Relaxed structures from a DFT study of the C54 TiSi2(001) / 11.9 N atoms per nm² / C54 TiSi2(001) junction

They can include metastable forms and reference structures, such as a clean host or a free molecule. Learned potentials proposed many of the starting structures, and made any amorphous part.

The stack (N7Si60Ti30), relaxed in r2SCAN under constraints:
97
Lattice="8.2279 0 0 -4.1139 7.1682 0 0 0 35" pbc="T T F"
Ti 2.057 1.195 6.5
Si 4.834 1.195 6.5
Si 7.508 1.195 6.5
Ti -2.057 3.584 6.5
Si 0.72 3.584 6.5
Si 3.394 3.584 6.5
Si -3.394 5.973 6.5
Si -0.72 5.973 6.5
Ti 2.057 5.973 6.5
Ti 0 0 8.63
Si 2.777 0 8.63
Si 5.451 0 8.63
Si -1.337 2.389 8.63
Si 1.337 2.389 8.63
Ti 4.114 2.389 8.63
Ti 0 4.779 8.63
Si 2.777 4.779 8.63
Si 5.451 4.779 8.63
Si 0.721 1.192 10.781
Si 3.385 1.2 10.778
Ti 6.173 1.194 10.775
Si -0.729 3.586 10.762
Ti 2.054 3.581 10.78
Si 4.843 3.576 10.782
Ti -2.055 5.963 10.784
Si 0.73 5.964 10.788
Si 3.39 5.976 10.763
Ti 4.104 0.035 12.91
Ti -0.004 2.403 12.924
Si 2.742 2.367 12.943
Si 5.449 2.385 12.912
Si -1.313 4.778 12.936
Si 1.33 4.814 12.898
Ti 4.09 4.773 12.897
Si -2.806 7.128 12.903
Si 2.749 7.141 12.914
Si 7.259 1.097 15.013
N -0.048 2.541 15.048
Si 3.17 3.608 14.969
Si -0.876 6.084 14.984
Ti 1.85 1.113 15.12
Si 4.917 1.173 15.06
Si -3.281 5.804 15.067
Ti 6.186 3.535 15.183
Ti 2.014 5.945 15.169
N -4.056 7.152 15.847
N 4.288 2.6 15.872
Si 0.992 3.616 15.867
N 0.17 5.126 15.963
N 2.135 1.224 17.274
N -1.86 3.597 17.315
N 2.224 6.04 17.343
Ti 0.118 0.059 17.996
Ti 4.252 2.447 17.974
Si 5.466 0.154 18.148
Si 1.341 2.558 18.123
Si -2.773 4.875 18.105
Ti 0.126 4.86 18.067
Si 3.021 0.024 18.199
Si -1.113 2.302 18.233
Si 3.03 4.769 18.226
Si 0.825 1.226 20.268
Ti 6.271 1.231 20.33
Si 3.51 1.27 20.265
Si -0.628 3.63 20.286
Ti 2.161 3.624 20.295
Si 4.939 3.625 20.258
Ti -1.942 6.008 20.283
Si 0.843 6.025 20.284
Si 3.52 6.038 20.282
Si 7.018 0.035 22.433
Si 1.441 0.052 22.407
Ti 4.226 0.052 22.41
Ti 0.111 2.436 22.411
Si 2.895 2.437 22.42
Si 5.546 2.453 22.424
Si -1.214 4.825 22.418
Si 1.436 4.832 22.42
Ti 4.228 4.825 22.409
Si -0.609 1.243 24.561
Ti 2.168 1.243 24.561
Si 4.945 1.243 24.561
Ti -1.946 3.632 24.561
Si 0.831 3.632 24.561
Si 3.505 3.632 24.561
Si -3.283 6.021 24.561
Si -0.609 6.021 24.561
Ti 2.168 6.021 24.561
Ti 0.111 0.048 26.691
Si 2.888 0.048 26.691
Si 5.562 0.048 26.691
Si -1.226 2.437 26.691
Si 1.448 2.437 26.691
Ti 4.225 2.437 26.691
Si -2.666 4.827 26.691
Ti 0.111 4.827 26.691
Si 2.888 4.827 26.691

The stack (N7Si60Ti30), relaxed in r2SCAN under constraints:
97
Lattice="8.2279 0 0 -4.1139 7.1682 0 0 0 35" pbc="T T F"
Ti 2.057 1.195 6.5
Si 4.834 1.195 6.5
Si 7.508 1.195 6.5
Ti -2.057 3.584 6.5
Si 0.72 3.584 6.5
Si 3.394 3.584 6.5
Si -3.394 5.973 6.5
Si -0.72 5.973 6.5
Ti 2.057 5.973 6.5
Ti 0 0 8.63
Si 2.777 0 8.63
Si 5.451 0 8.63
Si -1.337 2.389 8.63
Si 1.337 2.389 8.63
Ti 4.114 2.389 8.63
Ti 0 4.779 8.63
Si 2.777 4.779 8.63
Si 5.451 4.779 8.63
Si 0.73 1.193 10.762
Si 3.385 1.203 10.782
Ti 6.174 1.198 10.78
Si -0.72 3.586 10.781
Ti 2.055 3.585 10.775
Si 4.843 3.579 10.778
Ti -2.059 5.984 10.783
Si 0.724 5.971 10.763
Si 3.384 5.983 10.788
Si 1.314 0 12.936
Ti 4.139 0.006 12.897
Ti 0.005 2.376 12.924
Si 2.779 2.393 12.912
Si 5.486 2.411 12.943
Ti 4.124 4.744 12.91
Si -1.307 4.819 12.903
Si 1.365 4.806 12.914
Si 2.784 7.133 12.898
Si 5.058 1.17 14.97
N 0.048 2.238 15.048
Si 0.97 3.681 15.014
Si -3.238 5.862 14.984
Si 3.311 3.605 15.06
Ti -1.85 3.665 15.12
Si -0.833 6.143 15.067
Ti 2.042 1.243 15.183
Ti 2.1 6.001 15.169
N -0.057 4.795 15.847
Si 7.236 1.162 15.867
N 3.94 2.178 15.872
N 3.944 6.821 15.962
N 1.86 1.179 17.315
N 6.094 3.553 17.274
N 1.891 5.905 17.343
Ti 3.978 2.331 17.974
Ti -0.116 4.719 17.996
Si 6.888 2.22 18.123
Si 2.764 4.624 18.148
Si -1.339 7.071 18.105
Ti 3.991 7.087 18.066
Si 5.2 0.009 18.225
Si 1.115 2.476 18.233
Si 5.209 4.755 18.198
Si 0.63 1.148 20.285
Si 3.291 1.153 20.258
Ti 6.069 1.154 20.295
Ti 1.959 3.547 20.33
Si 4.72 3.508 20.265
Si -0.824 3.552 20.267
Ti -2.17 5.938 20.282
Si 0.596 5.908 20.282
Si 3.273 5.921 20.284
Ti -0.109 2.342 22.411
Si 2.684 2.325 22.424
Si 5.334 2.341 22.42
Si -1.439 4.726 22.407
Si 1.212 4.743 22.432
Ti 4.004 4.726 22.409
Si -2.898 7.122 22.417
Ti -0.112 7.121 22.408
Si 2.68 7.114 22.419
Ti 1.948 1.146 24.56
Si 4.725 1.146 24.56
Si 7.399 1.146 24.56
Si 0.611 3.535 24.56
Si 3.285 3.535 24.56
Ti 6.062 3.535 24.56
Si -0.829 5.925 24.56
Ti 1.948 5.925 24.56
Si 4.725 5.925 24.56
Si 1.228 2.341 26.691
Ti 4.005 2.341 26.691
Si 6.782 2.341 26.691
Ti -0.109 4.73 26.691
Si 2.668 4.73 26.691
Si 5.342 4.73 26.691
Si -1.446 7.119 26.691
Si 1.228 7.119 26.691
Ti 4.005 7.119 26.691

The stack (N7Si60Ti30), relaxed in r2SCAN under constraints:
97
Lattice="8.2279 0 0 -4.1139 7.1682 0 0 0 35" pbc="T T F"
Ti 2.057 1.195 6.5
Si 4.834 1.195 6.5
Si 7.508 1.195 6.5
Ti -2.057 3.584 6.5
Si 0.72 3.584 6.5
Si 3.394 3.584 6.5
Si -3.394 5.973 6.5
Si -0.72 5.973 6.5
Ti 2.057 5.973 6.5
Ti 0 0 8.63
Si 2.777 0 8.63
Si 5.451 0 8.63
Si -1.337 2.389 8.63
Si 1.337 2.389 8.63
Ti 4.114 2.389 8.63
Ti 0 4.779 8.63
Si 2.777 4.779 8.63
Si 5.451 4.779 8.63
Si 0.727 1.206 10.777
Si 3.389 1.199 10.781
Ti 6.168 1.197 10.766
Si -0.723 3.576 10.783
Ti 2.066 3.579 10.774
Si 4.844 3.58 10.774
Ti -2.055 5.968 10.786
Si 0.727 5.957 10.784
Si 3.387 5.994 10.783
Ti 4.119 0.028 12.897
Si 2.743 2.364 12.935
Si 5.479 2.404 12.898
Si -1.298 4.79 12.933
Si 1.351 4.813 12.895
Ti 4.101 4.761 12.883
Si -2.817 7.15 12.905
Si 2.771 7.154 12.9
Ti 0.005 2.396 12.991
Si 5.055 1.202 14.967
Si 3.213 3.591 14.97
Si -3.244 5.829 14.975
Si -0.835 6.108 14.999
Ti 1.918 1.127 15.118
N -0.028 2.471 15.081
Ti -2.041 3.578 15.138
Ti 2.092 5.988 15.148
Si 7.262 1.229 15.843
Si 1.02 3.615 15.841
N 4.284 2.52 15.857
N 0.213 5.118 15.933
N 4.18 7.04 15.893
N 2.12 1.263 17.287
N -1.865 3.677 17.303
N 2.196 6.065 17.357
Ti 0.074 0.039 18.043
Ti 4.192 2.441 17.967
Ti 0.093 4.847 18.049
Si 2.987 0.017 18.166
Si 5.41 0.134 18.204
Si -1.179 2.295 18.164
Si 1.343 2.587 18.159
Si 2.997 4.764 18.204
Si 5.418 4.875 18.165
Si 0.822 1.24 20.276
Ti 6.258 1.248 20.31
Si 3.489 1.263 20.264
Si -0.647 3.643 20.284
Ti 2.144 3.639 20.305
Si 4.911 3.62 20.259
Ti -1.968 6.027 20.29
Si 0.805 6.021 20.29
Si 3.488 6.034 20.295
Si 6.992 0.046 22.431
Si 1.418 0.058 22.413
Ti 4.201 0.055 22.412
Ti 0.088 2.441 22.409
Si 2.877 2.438 22.423
Si 5.529 2.449 22.424
Si -1.239 4.825 22.414
Si 1.414 4.838 22.428
Ti 4.205 4.827 22.412
Si -0.631 1.247 24.563
Ti 2.146 1.247 24.563
Si 4.923 1.247 24.563
Ti -1.968 3.636 24.563
Si 0.809 3.636 24.563
Si 3.483 3.636 24.563
Si -3.305 6.026 24.563
Si -0.631 6.026 24.563
Ti 2.146 6.026 24.563
Ti 0.089 0.052 26.694
Si 2.866 0.052 26.694
Si 5.54 0.052 26.694
Si -1.248 2.442 26.694
Si 1.426 2.442 26.694
Ti 4.203 2.442 26.694
Si -2.688 4.831 26.694
Ti 0.089 4.831 26.694
Si 2.866 4.831 26.694

The stack (N7Si60Ti30), relaxed in r2SCAN under constraints:
97
Lattice="8.2279 0 0 -4.1139 7.1682 0 0 0 35" pbc="T T F"
Ti 2.057 1.195 6.5
Si 4.834 1.195 6.5
Si 7.508 1.195 6.5
Ti -2.057 3.584 6.5
Si 0.72 3.584 6.5
Si 3.394 3.584 6.5
Si -3.394 5.973 6.5
Si -0.72 5.973 6.5
Ti 2.057 5.973 6.5
Ti 0 0 8.63
Si 2.777 0 8.63
Si 5.451 0 8.63
Si -1.337 2.389 8.63
Si 1.337 2.389 8.63
Ti 4.114 2.389 8.63
Ti 0 4.779 8.63
Si 2.777 4.779 8.63
Si 5.451 4.779 8.63
Si 0.718 1.214 10.795
Si 3.373 1.201 10.783
Ti 6.156 1.214 10.763
Si -0.722 3.572 10.789
Ti 2.065 3.586 10.76
Si 4.845 3.583 10.771
Ti -2.068 5.978 10.794
Si 0.716 5.955 10.784
Si 3.371 6.001 10.768
Si 6.875 0.007 12.86
Si 2.726 2.409 12.917
Si 5.479 2.43 12.922
Si -1.35 4.758 12.926
Si 1.31 4.76 12.874
Ti 4.091 4.767 12.868
Si -2.827 7.163 12.944
Ti -0.014 7.163 12.894
Ti 0.006 2.388 13.043
Si 5.056 1.152 14.919
Si 3.425 3.605 14.955
Si -3.35 5.857 15.015
Ti 1.999 6.01 15.005
Si -0.961 6.08 14.958
Ti 2.131 1.203 15.128
N 0.2 2.222 15.158
Ti -2.103 3.667 15.205
N 3.991 2.183 15.842
Si 7.214 1.146 15.853
N -0.407 4.84 16.004
N 3.73 6.722 15.987
Si 0.665 3.563 16.128
N 2.263 4.202 16.141
N 1.847 1.089 17.296
N 5.918 3.401 17.364
Ti 3.855 2.159 17.995
Si 2.434 4.674 18.006
Si 1.064 6.855 18.113
Ti 3.857 6.954 18.081
Si 6.629 2.008 18.183
Ti -0.466 4.546 18.186
Si 4.914 4.559 18.242
Si -1.42 7.011 18.232
Si 0.939 2.288 18.268
Si 0.45 0.968 20.31
Si 3.144 1.037 20.308
Ti 5.882 0.956 20.304
Si -1.035 3.343 20.337
Si 4.527 3.337 20.307
Ti 1.788 3.413 20.294
Ti -2.346 5.766 20.272
Si 0.452 5.761 20.298
Si 3.083 5.775 20.303
Ti -0.28 2.174 22.433
Si 2.494 2.186 22.439
Si 5.167 2.178 22.445
Si -1.61 4.571 22.431
Si 1.035 4.58 22.44
Ti 3.826 4.563 22.439
Si 2.517 6.95 22.438
Si -3.07 6.955 22.428
Ti -0.282 6.966 22.436
Ti 1.771 0.99 24.582
Si 4.547 0.99 24.582
Si 7.221 0.99 24.582
Si 0.433 3.379 24.582
Si 3.108 3.379 24.582
Ti 5.884 3.379 24.582
Si -1.006 5.768 24.582
Ti 1.771 5.768 24.582
Si 4.547 5.768 24.582
Si 1.051 2.184 26.713
Ti 3.827 2.184 26.713
Si 6.604 2.184 26.713
Ti -0.286 4.574 26.713
Si 2.49 4.574 26.713
Si 5.165 4.574 26.713
Si -1.623 6.963 26.713
Si 1.051 6.963 26.713
Ti 3.827 6.963 26.713

The stack (N7Si60Ti30), relaxed in r2SCAN under constraints:
97
Lattice="8.2279 0 0 -4.1139 7.1682 0 0 0 35" pbc="T T F"
Ti 2.057 1.195 6.5
Si 4.834 1.195 6.5
Si 7.508 1.195 6.5
Ti -2.057 3.584 6.5
Si 0.72 3.584 6.5
Si 3.394 3.584 6.5
Si -3.394 5.973 6.5
Si -0.72 5.973 6.5
Ti 2.057 5.973 6.5
Ti 0 0 8.63
Si 2.777 0 8.63
Si 5.451 0 8.63
Si -1.337 2.389 8.63
Si 1.337 2.389 8.63
Ti 4.114 2.389 8.63
Ti 0 4.779 8.63
Si 2.777 4.779 8.63
Si 5.451 4.779 8.63
Si 0.71 1.2 10.804
Si 3.371 1.193 10.771
Ti 6.179 1.184 10.763
Si -0.715 3.591 10.775
Ti 2.052 3.586 10.78
Si 4.843 3.58 10.815
Ti -2.057 5.964 10.761
Si 0.728 5.975 10.778
Si 3.398 5.953 10.783
Si 5.435 2.36 12.881
Si -1.34 4.801 12.925
Si 1.273 4.844 12.869
Si -2.838 7.118 12.854
Si 2.645 7.082 12.88
Ti 4.029 0.03 12.976
Ti -0.041 2.41 12.956
Si 2.715 2.386 12.957
Ti 4.08 4.735 13.027
N 3.758 0.217 15.008
Si 7.512 0.501 15.011
Ti 1.749 1.085 15.011
Ti -1.945 3.459 14.973
N -0.266 2.201 15.126
Si 3.586 3.17 15.149
N 3.992 4.873 15.165
Si -1.03 5.81 15.166
N 4.882 2.469 16.15
N 2.154 2.978 16.132
N 0.014 4.817 16.139
N 6.342 0.046 16.211
Si -3.174 5.973 16.155
Si 4.772 0.742 16.275
Si 0.442 3.175 16.377
Ti 2.262 5.171 16.371
Si 5.272 2.865 18.061
Ti 6.66 0.195 18.345
Si 1.219 0.277 18.267
Si 3.778 0.288 18.328
Ti 2.403 2.799 18.282
Si 3.954 5.03 18.316
Ti -1.554 5.081 18.289
Si -0.428 2.593 18.436
Si 1.162 5.166 18.587
Ti 4.584 1.526 20.404
Si 7.343 1.428 20.531
Si 1.783 1.499 20.458
Ti 0.429 3.854 20.516
Si 3.225 3.893 20.484
Si 5.881 3.872 20.474
Si -0.873 6.259 20.496
Ti 4.591 6.273 20.461
Si 1.839 6.286 20.569
Ti 2.52 0.293 22.623
Si 5.289 0.315 22.616
Si 7.98 0.267 22.639
Si 1.21 2.666 22.627
Si 3.849 2.675 22.599
Ti 6.637 2.677 22.63
Si -0.263 5.072 22.632
Si 5.314 5.06 22.602
Ti 2.526 5.059 22.65
Ti 0.47 1.479 24.77
Si 3.247 1.479 24.77
Si 5.921 1.479 24.77
Si -0.867 3.868 24.77
Si 1.807 3.868 24.77
Ti 4.584 3.868 24.77
Si -2.307 6.258 24.77
Ti 0.47 6.258 24.77
Si 3.247 6.258 24.77
Si 1.19 0.284 26.9
Si 3.864 0.284 26.9
Ti 6.641 0.284 26.9
Si -0.25 2.674 26.9
Ti 2.527 2.674 26.9
Si 5.304 2.674 26.9
Ti -1.587 5.063 26.9
Si 1.19 5.063 26.9
Si 3.864 5.063 26.9

The stack (N7Si60Ti30), relaxed in r2SCAN under constraints:
97
Lattice="8.2279 0 0 -4.1139 7.1682 0 0 0 35" pbc="T T F"
Ti 2.057 1.195 6.5
Si 4.834 1.195 6.5
Si 7.508 1.195 6.5
Ti -2.057 3.584 6.5
Si 0.72 3.584 6.5
Si 3.394 3.584 6.5
Si -3.394 5.973 6.5
Si -0.72 5.973 6.5
Ti 2.057 5.973 6.5
Ti 0 0 8.63
Si 2.777 0 8.63
Si 5.451 0 8.63
Si -1.337 2.389 8.63
Si 1.337 2.389 8.63
Ti 4.114 2.389 8.63
Ti 0 4.779 8.63
Si 2.777 4.779 8.63
Si 5.451 4.779 8.63
Si 0.733 1.196 10.758
Si 3.389 1.201 10.784
Ti 6.179 1.199 10.773
Si -0.716 3.581 10.786
Ti 2.06 3.585 10.789
Si 4.854 3.578 10.768
Ti -2.053 5.97 10.78
Si 0.731 5.967 10.773
Si 3.382 5.989 10.778
Ti 4.135 0.008 12.916
Ti 0.033 2.382 12.934
Si 2.778 2.378 12.939
Si 5.471 2.409 12.902
Si -1.286 4.794 12.904
Ti 4.098 4.754 12.888
Si -2.83 7.142 12.888
Si 2.767 7.148 12.895
Si 1.366 4.805 12.963
Si 5.111 1.199 14.95
N 0.034 2.32 15.004
Si 3.306 3.593 15.022
Si -3.251 5.79 14.968
Si -0.792 6.195 15.048
Ti 1.89 1.156 15.103
Ti -1.931 3.614 15.2
Si 0.955 3.757 15.157
Ti 2.209 6.061 15.157
Si 7.276 1.234 15.901
N 4.34 2.477 15.897
N -0.203 4.799 15.927
N 4.159 6.983 15.933
N 2.093 1.46 17.219
Si 2.991 0.004 17.327
N 1.966 5.988 17.311
Si 5.239 4.589 17.432
Si -1.306 2.335 18.01
Ti 4.039 2.384 18.048
Ti 0.014 4.8 18.064
N -2.077 5.933 18.095
Ti -4.035 7.139 18.084
Si 5.205 0.037 18.239
Si 1.176 2.55 18.21
Si 2.937 4.796 18.178
Si 0.762 1.221 20.246
Ti 6.171 1.235 20.232
Si -0.754 3.627 20.237
Si 4.834 3.589 20.22
Ti -2.047 6.003 20.182
Si 3.404 1.234 20.274
Ti 2.059 3.631 20.278
Si 0.699 5.99 20.278
Si 3.421 6.004 20.252
Si 1.332 0.017 22.385
Ti 4.12 0.028 22.402
Si 6.902 0.026 22.378
Ti -0.002 2.414 22.368
Si 2.792 2.399 22.382
Si 5.44 2.432 22.373
Si -1.326 4.816 22.38
Si 1.329 4.811 22.393
Ti 4.116 4.806 22.385
Ti 2.059 1.224 24.529
Si 4.835 1.224 24.529
Si 7.51 1.224 24.529
Ti -2.055 3.614 24.529
Si 0.722 3.614 24.529
Si 3.396 3.614 24.529
Si -3.392 6.003 24.529
Si -0.718 6.003 24.529
Ti 2.059 6.003 24.529
Ti 0.002 0.029 26.66
Si 2.779 0.029 26.66
Si 5.453 0.029 26.66
Si -1.335 2.419 26.66
Si 1.339 2.419 26.66
Ti 4.116 2.419 26.66
Ti 0.002 4.808 26.66
Si 2.779 4.808 26.66
Si 5.453 4.808 26.66

The stack (N7Si60Ti30), relaxed in r2SCAN under constraints:
97
Lattice="8.2279 0 0 -4.1139 7.1682 0 0 0 35" pbc="T T F"
Ti 2.057 1.195 6.5
Si 4.834 1.195 6.5
Si 7.508 1.195 6.5
Ti -2.057 3.584 6.5
Si 0.72 3.584 6.5
Si 3.394 3.584 6.5
Si -3.394 5.973 6.5
Si -0.72 5.973 6.5
Ti 2.057 5.973 6.5
Ti 0 0 8.63
Si 2.777 0 8.63
Si 5.451 0 8.63
Si -1.337 2.389 8.63
Si 1.337 2.389 8.63
Ti 4.114 2.389 8.63
Ti 0 4.779 8.63
Si 2.777 4.779 8.63
Si 5.451 4.779 8.63
Si 0.728 1.196 10.786
Si 3.377 1.204 10.764
Ti 6.166 1.194 10.779
Si -0.725 3.58 10.771
Ti 2.058 3.584 10.791
Si 4.849 3.568 10.771
Ti -2.063 5.977 10.781
Si 0.723 5.96 10.774
Si 3.387 5.978 10.753
Si 1.326 0.018 12.93
Ti 4.117 0.027 12.874
Ti 0.002 2.415 12.926
Si 2.767 2.358 12.928
Si 5.453 2.388 12.921
Si -1.336 4.755 12.899
Si 1.345 4.813 12.915
Ti 4.131 4.797 12.863
Si 2.772 7.128 12.893
Si 7.36 1.183 14.921
Si 3.316 3.65 14.914
Si -0.883 6.068 14.898
Si 4.944 1.079 15.08
Si 0.781 3.544 15.102
Si -3.273 5.84 15.063
Ti 6.158 3.529 15.19
Ti 2.07 5.913 15.206
Ti 2.013 1.158 15.277
N -0.04 4.917 15.848
N 4.097 2.406 15.881
N 4.104 7.149 15.868
N 1.135 2.756 16.585
N 2.311 0.595 17.322
N 6.402 3.106 17.289
N 2.281 5.531 17.301
Ti 0.257 4.354 17.893
Ti 4.34 1.983 17.979
Ti 4.314 6.767 17.964
Si 1.49 1.967 18.068
Si 5.555 4.433 18.09
Si 1.429 6.84 18.107
Si 3.139 4.329 18.249
Si -1.045 1.862 18.255
Si -0.96 6.612 18.272
Ti 2.269 3.097 20.244
Si 5.045 3.123 20.249
Si -0.496 3.154 20.242
Si 0.945 5.494 20.24
Si 0.925 0.698 20.255
Ti 6.367 0.714 20.307
Si 3.606 0.757 20.27
Ti -1.846 5.485 20.295
Si 3.613 5.551 20.276
Ti 0.212 1.928 22.379
Si 2.996 1.932 22.398
Si 5.649 1.944 22.398
Si -1.106 4.308 22.406
Si 1.543 4.316 22.383
Ti 4.333 4.318 22.39
Si -2.566 6.719 22.395
Ti 0.22 6.702 22.389
Si 2.998 6.702 22.416
Ti 2.271 0.733 24.539
Si 5.048 0.733 24.539
Si 7.722 0.733 24.539
Si 0.934 3.122 24.539
Si 3.608 3.122 24.539
Ti 6.385 3.122 24.539
Si -0.506 5.512 24.539
Ti 2.271 5.512 24.539
Si 5.048 5.512 24.539
Si 1.551 1.927 26.669
Ti 4.328 1.927 26.669
Si 7.105 1.927 26.669
Ti 0.214 4.317 26.669
Si 2.991 4.317 26.669
Si 5.665 4.317 26.669
Si -1.123 6.706 26.669
Si 1.551 6.706 26.669
Ti 4.328 6.706 26.669

The stack (N7Si60Ti30), relaxed in r2SCAN under constraints:
97
Lattice="8.2279 0 0 -4.1139 7.1682 0 0 0 35" pbc="T T F"
Ti 2.057 1.195 6.5
Si 4.834 1.195 6.5
Si 7.508 1.195 6.5
Ti -2.057 3.584 6.5
Si 0.72 3.584 6.5
Si 3.394 3.584 6.5
Si -3.394 5.973 6.5
Si -0.72 5.973 6.5
Ti 2.057 5.973 6.5
Ti 0 0 8.63
Si 2.777 0 8.63
Si 5.451 0 8.63
Si -1.337 2.389 8.63
Si 1.337 2.389 8.63
Ti 4.114 2.389 8.63
Ti 0 4.779 8.63
Si 2.777 4.779 8.63
Si 5.451 4.779 8.63
Si 0.741 1.189 10.758
Si 3.398 1.191 10.784
Ti 6.173 1.204 10.767
Si -0.739 3.587 10.762
Ti 2.055 3.58 10.775
Si 4.844 3.595 10.788
Ti -2.054 5.967 10.761
Si 0.717 5.991 10.793
Si 3.384 5.963 10.777
Ti -0.003 2.382 12.865
Si 2.801 2.371 12.919
Si 5.423 2.429 12.918
Si -1.358 4.763 12.914
Si 1.317 4.781 12.892
Si -2.802 7.154 12.87
Si 2.776 7.156 12.898
Ti 4.127 0.04 12.976
Ti 4.096 4.774 12.958
Ti 1.976 1.159 15.037
Si 7.518 1.206 14.988
Si 0.694 3.569 14.971
Si -0.804 5.94 14.962
Si 3.345 3.549 15.051
Ti 2.006 5.914 15.097
Si 4.696 6.113 15.074
Si 5.047 1.222 15.171
Ti -2.04 3.663 15.225
N 4.804 1.318 16.997
Si 0.392 2.007 17.03
Si 3.494 2.48 17.14
Ti -0.073 4.755 17.129
N 2.069 1.532 17.195
N -2.052 4.01 17.194
N 1.771 5.928 17.274
Si 3.45 6.337 17.267
N -0.35 0.713 18.064
Si 0.828 7.127 18.109
Si 4.981 4.753 18.214
N -0.642 6.291 18.331
Ti 6.162 2.304 18.442
N 3.981 3.363 18.528
Ti 1.789 0.041 18.58
Si 0.132 3.358 19.158
Ti -0.241 5.712 20.364
Si 5.327 0.863 20.454
Ti -0.152 1.002 20.455
Ti 4.035 3.355 20.531
Si -2.971 5.76 20.585
Si 2.609 1.035 20.689
Si -1.617 3.342 20.716
Si 2.695 5.731 20.651
Si 1.498 3.557 20.871
Si 4.72 2.149 22.738
Si -0.824 2.152 22.718
Si -0.884 6.933 22.707
Si -3.556 6.976 22.723
Ti 1.916 6.965 22.744
Ti 1.935 2.164 22.822
Ti -2.234 4.589 22.763
Si 0.516 4.622 22.763
Si 3.248 4.585 22.771
Si 1.187 0.984 24.903
Ti 3.964 0.984 24.903
Si 6.741 0.984 24.903
Ti -0.15 3.374 24.903
Si 2.627 3.374 24.903
Si 5.301 3.374 24.903
Si -1.487 5.763 24.903
Si 1.187 5.763 24.903
Ti 3.964 5.763 24.903
Si 0.57 2.179 27.034
Si 3.244 2.179 27.034
Ti 6.021 2.179 27.034
Si -0.87 4.568 27.034
Ti 1.907 4.568 27.034
Si 4.684 4.568 27.034
Ti -2.207 6.958 27.034
Si 0.57 6.958 27.034
Si 3.244 6.958 27.034

The stack (N7Si58Ti29), relaxed in r2SCAN under constraints:
94
Lattice="8.2279 0 0 -4.1139 7.1682 0 0 0 35" pbc="T T F"
Ti 2.057 1.195 6.5
Si 4.834 1.195 6.5
Si 7.508 1.195 6.5
Ti -2.057 3.584 6.5
Si 0.72 3.584 6.5
Si 3.394 3.584 6.5
Si -3.394 5.973 6.5
Si -0.72 5.973 6.5
Ti 2.057 5.973 6.5
Ti 0 0 8.63
Si 2.777 0 8.63
Si 5.451 0 8.63
Si -1.337 2.389 8.63
Si 1.337 2.389 8.63
Ti 4.114 2.389 8.63
Ti 0 4.779 8.63
Si 2.777 4.779 8.63
Si 5.451 4.779 8.63
Si 0.719 1.211 10.759
Si 3.391 1.197 10.761
Ti 6.176 1.182 10.785
Si -0.73 3.581 10.793
Ti 2.054 3.592 10.765
Si 4.845 3.591 10.773
Ti -2.049 5.979 10.767
Si 0.742 5.969 10.779
Si 3.381 5.959 10.779
Si 2.741 2.376 12.844
Si 1.33 0.046 12.86
Si 5.432 2.394 12.897
Si -1.313 4.787 12.9
Si 1.332 4.756 12.943
Ti 4.126 4.784 12.942
Ti -0.01 7.153 12.901
Ti -0.044 2.349 12.959
Si 2.806 7.108 12.95
Si -3.184 6.07 14.903
Ti 2.149 1.22 15.028
Si 4.722 1.203 15.026
Si 3.471 3.468 15.014
Si 0.737 3.564 15.007
Si 7.129 1.215 15.093
Ti -2.073 3.642 15.107
Si -0.62 5.928 15.129
Ti 2.152 5.83 15.204
N 3.17 4.399 16.538
N 7.365 0.95 16.865
Si 0.624 0.086 17.005
N 2.014 1.115 17.162
N 5.849 3.493 17.222
Si 3.572 0.228 17.31
Ti 1.949 3.121 17.499
Si 4.385 4.344 17.781
Si 6.282 1.895 17.896
N 4.757 1.157 18.124
N 0.457 3.989 18.104
Ti -1.15 4.956 18.085
N -3.275 5.947 18.078
Si 3.437 3.693 19.963
Si -0.745 1.448 20.093
Ti 4.816 1.384 20.086
Ti 0.676 3.891 20.09
Ti -3.391 6.232 20.103
Si 1.878 1.56 20.227
Si -0.607 6.215 20.224
Si -2.075 3.822 20.277
Si 2.055 6.327 20.326
Si 0.008 0.279 22.297
Ti 2.753 0.284 22.301
Ti -1.335 2.633 22.326
Si 4.095 2.624 22.303
Si 1.448 2.679 22.31
Si -2.676 5.036 22.302
Si 0.009 5.033 22.31
Ti 2.82 5.001 22.278
Si 5.555 0.256 22.363
Ti 0.723 1.445 24.463
Si 3.5 1.445 24.463
Si 6.174 1.445 24.463
Si -0.614 3.834 24.463
Si 2.06 3.834 24.463
Ti 4.837 3.834 24.463
Si -2.054 6.223 24.463
Ti 0.723 6.223 24.463
Si 3.5 6.223 24.463
Si 1.443 0.25 26.594
Si 4.117 0.25 26.594
Ti 6.894 0.25 26.594
Si 0.003 2.639 26.594
Ti 2.78 2.639 26.594
Si 5.557 2.639 26.594
Ti -1.334 5.029 26.594
Si 1.443 5.029 26.594
Si 4.117 5.029 26.594
